Relaxed crystal structures

CaAl3Ge (I4mm), relaxed in r2SCAN:
{"group": "I4mm", "cell": {"a": 4.346, "c": 10.866}, "sites": [["Ca", "2a", 0, 0, 0], ["Al", "4b", 0, 0.5, 0.2524], ["Ge", "2a", 0, 0, 0.3883], ["Al", "2a", 0, 0, 0.6208]]}

Li3AlGe (R3m), relaxed in r2SCAN:
{"group": "R3m", "cell": {"a": 4.348, "c": 14.18}, "sites": [["Li", "3a", 0, 0, 0], ["Li", "3a", 0, 0, 0.4109], ["Li", "3a", 0, 0, 0.6133], ["Al", "3a", 0, 0, 0.2073], ["Ge", "3a", 0, 0, 0.8041]]}

LiMg3Ge (P4/nmm), relaxed in r2SCAN:
{"group": "P4/nmm", "origin": 2, "cell": {"a": 4.661, "c": 10.004}, "sites": [["Li", "2a", 0.75, 0.25, 0], ["Ge", "2c", 0.25, 0.25, 0.1628], ["Mg", "4f", 0.75, 0.25, 0.295], ["Mg", "2c", 0.25, 0.25, 0.4905]]}

MgAl3Ge (P4/nmm), relaxed in r2SCAN:
{"group": "P4/nmm", "origin": 2, "cell": {"a": 4.055, "c": 10.622}, "sites": [["Al", "2c", 0.25, 0.25, 0.9927], ["Al", "4f", 0.75, 0.25, 0.1809], ["Ge", "2c", 0.25, 0.25, 0.3455], ["Mg", "2c", 0.25, 0.25, 0.6019]]}

MgGa3Ge (P4/nmm), relaxed in r2SCAN:
{"group": "P4/nmm", "origin": 2, "cell": {"a": 4.177, "c": 10.809}, "sites": [["Ga", "2c", 0.25, 0.25, 0.9808], ["Ga", "4f", 0.75, 0.25, 0.1885], ["Ge", "2c", 0.25, 0.25, 0.351], ["Mg", "2c", 0.25, 0.25, 0.602]]}

NiAl3Ge (R-3m), relaxed in r2SCAN:
{"group": "R-3m", "cell": {"a": 7.809, "c": 4.827}, "sites": [["Ni", "3a", 0, 0, 0], ["Ge", "3b", 0, 0, 0.5], ["Al", "9d", 0.5, 0, 0.5]]}

VAl3Ge (R-3m), relaxed in r2SCAN:
{"group": "R-3m", "cell": {"a": 8.28, "c": 4.784}, "sites": [["V", "3a", 0, 0, 0], ["Ge", "3b", 0, 0, 0.5], ["Al", "9d", 0.5, 0, 0.5]]}

BaGa3Ge (I4mm), relaxed in r2SCAN:
{"group": "I4mm", "cell": {"a": 4.699, "c": 10.271}, "sites": [["Ba", "2a", 0, 0, 0], ["Ga", "4b", 0, 0.5, 0.2517], ["Ge", "2a", 0, 0, 0.379], ["Ga", "2a", 0, 0, 0.6315]]}
